Relaxed structures from a DFT study of the reaction CHCHC* → CCHC* + H* on Rh(111) precovered with 4.0 N per nm²

They can include metastable forms and reference structures, such as a clean host or a free molecule. Learned potentials proposed many of the starting structures, and made any amorphous part.

A slab (N4Rh64), relaxed in rev-vdW-DF2 with the first 32 atoms held:
68
Lattice="10.7803 0 0 -5.3901 9.336 0 0 0 22.5" pbc="T T F"
Rh 0 1.556 6
Rh 2.695 1.556 6
Rh 5.39 1.556 6
Rh 8.085 1.556 6
Rh -1.347 3.89 6
Rh 1.347 3.89 6
Rh 4.043 3.89 6
Rh 6.738 3.89 6
Rh -2.695 6.224 6
Rh 0 6.224 6
Rh 2.695 6.224 6
Rh 5.39 6.224 6
Rh -4.043 8.558 6
Rh -1.348 8.558 6
Rh 1.348 8.558 6
Rh 4.043 8.558 6
Rh 1.347 0.778 8.2
Rh 4.043 0.778 8.2
Rh 6.738 0.778 8.2
Rh 9.433 0.778 8.2
Rh 0 3.112 8.2
Rh 2.695 3.112 8.2
Rh 5.39 3.112 8.2
Rh 8.085 3.112 8.2
Rh -1.347 5.446 8.2
Rh 1.347 5.446 8.2
Rh 4.043 5.446 8.2
Rh 6.738 5.446 8.2
Rh -2.695 7.78 8.2
Rh 0 7.78 8.2
Rh 2.695 7.78 8.2
Rh 5.39 7.78 8.2
Rh 4.038 2.342 10.339
Rh -2.696 4.67 10.329
Rh 2.689 4.662 10.341
Rh 0 0.012 10.366
Rh 2.702 0.009 10.367
Rh 5.378 0.007 10.361
Rh 8.074 0.003 10.354
Rh -1.349 2.345 10.374
Rh 1.363 2.347 10.38
Rh 6.741 2.344 10.374
Rh -0.001 4.674 10.375
Rh 5.38 4.661 10.405
Rh -1.352 6.991 10.358
Rh 1.343 6.995 10.357
Rh 4.039 6.992 10.356
Rh 6.735 6.998 10.36
Rh 8.093 1.492 12.531
Rh 5.371 6.287 12.514
Rh -4.046 8.568 12.542
Rh 4.034 8.565 12.537
Rh 2.664 1.491 12.616
Rh -0.003 1.56 12.551
Rh 5.444 1.557 12.6
Rh -1.312 3.867 12.616
Rh 1.282 3.898 12.619
Rh 6.726 3.872 12.596
Rh -2.748 6.266 12.601
Rh -0.005 6.266 12.647
Rh 2.724 6.29 12.598
Rh -1.372 8.522 12.647
Rh 4.033 3.896 12.719
Rh 1.363 8.575 12.656
N -2.699 4.687 13.628
N 4.054 2.192 13.681
N 2.572 4.779 13.681
N -0.003 7.808 13.764
